Relaxed crystal structures

Tl2Te3 (C2/c), relaxed in vdW-DF-cx:
{"group": "C2/c", "cell": {"a": 13.066, "b": 6.508, "c": 7.899, "beta": 106.65}, "sites": [["Tl", "8f", 0.1069, 0.1478, 0.451], ["Te", "4e", 0, 0.6307, 0.25], ["Te", "8f", 0.1822, 0.36, 0.0856]]}

Ga2Te3 (Cc), relaxed in vdW-DF-cx:
{"group": "Cc", "cell": {"a": 7.223, "b": 12.557, "c": 7.212, "beta": 109.01}, "sites": [["Ga", "4a", 0, 0.0884, 0], ["Ga", "4a", 0.028, 0.2489, 0.505], ["Te", "4a", 0.1239, 0.4182, 0.3516], ["Te", "4a", 0.1357, 0.2699, 0.8942], ["Te", "4a", 0.1763, 0.0759, 0.3894]]}
